Relaxed structures: C2/c SnNb2O6(100) on P63/mmc MoSe2(0001)

2 cells of SnNb2O6(100) on 6 of MoSe2(0001), with [001] along [1-100]; the film is strained by +3.3% and +1.8% in the plane and −1.6% along its normal. The learned potential PET-MAD placed the film on the substrate, for up to three pairs of terminations. DFT then relaxed up to 6 Å on each side of the interface, with the rest of the substrate held and the rest of the film rigid, and the same atoms of each slab alone.

The interface (24 Mo, 24 Nb, 72 O, 48 Se and 12 Sn atoms), relaxed in r2SCAN+rVV10:
180
Lattice="0 5.733 0 -9.9299 0 0 0 0 64" pbc="T T F"
Se -8.27 0.955 6.842
Se -4.96 0.955 6.842
Se -1.65 0.955 6.842
Se -9.925 3.822 6.842
Se -6.615 3.822 6.842
Se -3.305 3.822 6.842
Mo -9.927 1.91 8.497
Mo -6.617 1.91 8.497
Mo -3.307 1.91 8.497
Mo -8.272 4.777 8.497
Mo -4.962 4.777 8.497
Mo -1.652 4.777 8.497
Se -8.273 0.954 10.146
Se -4.963 0.954 10.146
Se -1.653 0.954 10.146
Se -9.928 3.821 10.146
Se -6.617 3.821 10.146
Se -3.308 3.821 10.146
Se -6.62 1.911 13.43
Se -3.31 1.911 13.43
Se 0 1.911 13.43
Se -8.275 4.777 13.43
Se -4.965 4.777 13.43
Se -1.655 4.777 13.43
Mo -8.275 0.956 15.09
Mo -4.965 0.956 15.09
Mo -1.655 0.956 15.09
Mo -6.62 3.822 15.09
Mo -3.31 3.822 15.09
Mo 0 3.822 15.09
Se -6.62 1.911 16.749
Se -3.31 1.911 16.749
Se 0 1.911 16.749
Se -8.275 4.777 16.749
Se -4.965 4.777 16.749
Se -1.655 4.777 16.749
Se -8.275 0.956 19.993
Se -4.965 0.956 19.993
Se -1.655 0.956 19.993
Se -6.62 3.822 19.993
Se -3.31 3.822 19.993
Se 0 3.822 19.993
Mo -6.62 1.911 21.653
Mo -3.31 1.911 21.653
Mo 0 1.911 21.653
Mo -8.275 4.777 21.653
Mo -4.965 4.777 21.653
Mo -1.655 4.777 21.653
Se -8.275 0.956 23.312
Se -4.965 0.956 23.312
Se -1.655 0.956 23.312
Se -6.62 3.822 23.312
Se -3.31 3.822 23.312
Se 0 3.822 23.312
Se -6.626 1.894 26.527
Se -3.32 1.901 26.52
Se -0.004 1.901 26.521
Se -8.278 4.752 26.53
Se -4.975 4.752 26.533
Se -1.662 4.764 26.529
Mo -8.284 0.932 28.174
Mo -4.968 0.935 28.175
Mo -1.663 0.955 28.173
Mo -6.628 3.8 28.197
Mo -3.317 3.802 28.187
Mo -0.004 3.805 28.186
Se -6.628 1.868 29.826
Se -3.32 1.89 29.843
Se -0.003 1.89 29.838
Se -4.966 4.761 29.848
Se -1.661 4.786 29.819
Se -8.286 4.763 29.85
Sn -1.361 3.417 32.935
Sn -6.299 3.55 32.883
O -0.47 5.236 33.597
O -5.395 5.3 33.616
O -9.541 2.545 33.681
O -4.614 2.584 33.677
O -7.181 1.455 34.736
O -2.212 1.457 34.709
O -7.448 4.174 34.71
O -2.499 4.161 34.73
Nb -1.139 0.046 35.208
Nb -6.104 0.059 35.229
Nb -8.681 2.826 35.263
Nb -3.742 2.822 35.263
O -9.551 1.009 36.044
O -4.579 1.019 36.052
O -5.124 3.882 36.098
O -0.155 3.875 36.094
O -7.624 2.626 37.137
O -2.659 2.623 37.137
O -7.104 5.493 37.07
O -2.138 5.494 37.062
Nb -8.582 0.733 37.929
Nb -3.608 0.731 37.93
Nb -6.139 3.594 37.919
Nb -1.177 3.593 37.913
O -5.08 2.177 38.386
O -0.116 2.177 38.386
O -9.625 5.045 38.381
O -4.66 5.045 38.381
O -7.797 1.206 39.575
O -2.833 1.206 39.575
O -6.909 4.079 39.572
O -1.944 4.079 39.572
Sn -6.276 0.297 40.791
Sn -1.311 0.297 40.791
Sn -8.426 3.164 40.795
Sn -3.461 3.164 40.795
O -6.913 2.249 42.017
O -1.948 2.249 42.017
O -7.792 5.121 42.014
O -2.827 5.121 42.014
O -9.625 1.282 43.204
O -4.66 1.282 43.204
O -5.08 4.15 43.202
O -0.115 4.15 43.202
Nb -6.13 2.726 43.664
Nb -1.165 2.726 43.664
Nb -8.575 5.593 43.663
Nb -3.61 5.593 43.663
O -7.066 0.817 44.475
O -2.101 0.817 44.475
O -7.639 3.684 44.472
O -2.674 3.684 44.472
O -5.151 2.488 45.52
O -0.186 2.488 45.52
O -9.555 5.351 45.519
O -4.59 5.351 45.519
Nb -6.091 0.578 46.329
Nb -1.126 0.578 46.329
Nb -8.612 3.445 46.329
Nb -3.647 3.445 46.329
O -7.563 2.022 46.792
O -2.598 2.022 46.792
O -7.143 4.891 46.787
O -2.178 4.891 46.787
O -5.315 1.051 47.982
O -0.35 1.051 47.982
O -9.392 3.924 47.978
O -4.427 3.924 47.978
Sn -8.759 0.142 49.198
Sn -3.794 0.142 49.198
Sn -5.944 3.009 49.201
Sn -0.979 3.009 49.201
O -9.395 2.094 50.424
O -4.43 2.094 50.424
O -5.31 4.966 50.421
O -0.345 4.966 50.421
O -7.142 1.128 51.61
O -2.177 1.128 51.61
O -7.563 3.995 51.609
O -2.598 3.995 51.609
Nb -8.612 2.571 52.071
Nb -3.647 2.571 52.071
Nb -6.092 5.438 52.07
Nb -1.127 5.438 52.07
O -9.572 0.671 52.864
O -4.606 0.671 52.864
O -5.11 3.553 52.933
O -0.146 3.553 52.933
O -7.623 2.275 53.942
O -2.658 2.275 53.942
O -7.125 5.14 53.896
O -2.16 5.14 53.896
Nb -8.498 0.475 54.754
Nb -3.534 0.475 54.754
Nb -6.125 3.248 54.777
Nb -1.16 3.248 54.777
O -4.995 1.893 55.254
O -0.03 1.893 55.254
O -9.769 4.906 55.323
O -4.804 4.906 55.323
O -7.581 0.703 56.31
O -2.616 0.703 56.31
O -6.827 3.711 56.402
O -1.862 3.711 56.402
Sn -5.937 5.451 57.165
Sn -0.972 5.451 57.165

The strained slab of C2/c SnNb2O6(100) alone (24 Nb, 72 O and 12 Sn atoms), relaxed in r2SCAN+rVV10:
108
Lattice="0 5.733 0 -9.9299 0 0 0 0 38.4" pbc="T T F"
Sn -6.295 3.544 7.063
Sn -1.331 3.545 7.063
O -5.396 5.282 7.822
O -0.43 5.282 7.822
O -9.605 2.571 7.897
O -4.64 2.571 7.897
O -7.218 1.409 8.941
O -2.253 1.409 8.941
O -7.432 4.122 8.886
O -2.467 4.122 8.886
Nb -6.103 0.04 9.438
Nb -1.138 0.04 9.438
Nb -8.693 2.806 9.457
Nb -3.728 2.806 9.458
O -9.562 1.009 10.262
O -4.597 1.009 10.262
O -5.106 3.872 10.311
O -0.14 3.872 10.311
O -7.619 2.612 11.343
O -2.654 2.612 11.343
O -7.108 5.467 11.27
O -2.143 5.467 11.27
Nb -8.578 0.725 12.144
Nb -3.613 0.725 12.144
Nb -6.138 3.582 12.125
Nb -1.174 3.582 12.125
O -5.074 2.165 12.596
O -0.109 2.165 12.596
O -9.619 5.034 12.591
O -4.654 5.034 12.591
O -7.791 1.194 13.786
O -2.826 1.194 13.786
O -6.903 4.067 13.782
O -1.938 4.067 13.782
Sn -6.27 0.285 15.001
Sn -1.305 0.285 15.001
Sn -8.42 3.152 15.005
Sn -3.455 3.152 15.005
O -6.906 2.237 16.228
O -1.941 2.237 16.228
O -7.786 5.109 16.225
O -2.821 5.109 16.225
O -9.618 1.271 17.414
O -4.653 1.271 17.414
O -5.074 4.138 17.412
O -0.109 4.138 17.412
Nb -6.123 2.714 17.875
Nb -1.158 2.714 17.875
Nb -8.568 5.581 17.873
Nb -3.603 5.581 17.873
O -7.06 0.806 18.685
O -2.095 0.806 18.685
O -7.632 3.672 18.682
O -2.667 3.672 18.682
O -5.144 2.477 19.73
O -0.18 2.477 19.73
O -9.548 5.339 19.729
O -4.583 5.339 19.729
Nb -6.084 0.567 20.539
Nb -1.119 0.567 20.539
Nb -8.606 3.433 20.54
Nb -3.641 3.433 20.54
O -7.556 2.01 21.003
O -2.592 2.01 21.003
O -7.136 4.879 20.997
O -2.171 4.879 20.997
O -5.308 1.039 22.192
O -0.344 1.039 22.192
O -9.385 3.912 22.188
O -4.42 3.912 22.188
Sn -8.752 0.13 23.408
Sn -3.787 0.13 23.408
Sn -5.937 2.997 23.411
Sn -0.972 2.997 23.411
O -9.389 2.083 24.634
O -4.424 2.083 24.634
O -5.303 4.954 24.631
O -0.338 4.954 24.631
O -7.136 1.116 25.82
O -2.171 1.116 25.82
O -7.556 3.983 25.819
O -2.591 3.983 25.819
Nb -8.606 2.559 26.281
Nb -3.641 2.559 26.281
Nb -6.086 5.426 26.28
Nb -1.121 5.426 26.28
O -9.565 0.659 27.074
O -4.6 0.659 27.074
O -5.104 3.541 27.143
O -0.139 3.541 27.143
O -7.118 5.129 28.106
O -2.153 5.129 28.106
O -7.616 2.263 28.152
O -2.651 2.263 28.152
Nb -8.492 0.464 28.964
Nb -3.527 0.464 28.964
Nb -6.119 3.237 28.987
Nb -1.154 3.237 28.987
O -4.988 1.882 29.464
O -0.024 1.882 29.464
O -9.763 4.894 29.533
O -4.798 4.894 29.533
O -7.574 0.691 30.521
O -2.609 0.691 30.521
O -6.821 3.7 30.613
O -1.856 3.7 30.613
Sn -5.931 5.439 31.375
Sn -0.966 5.439 31.375
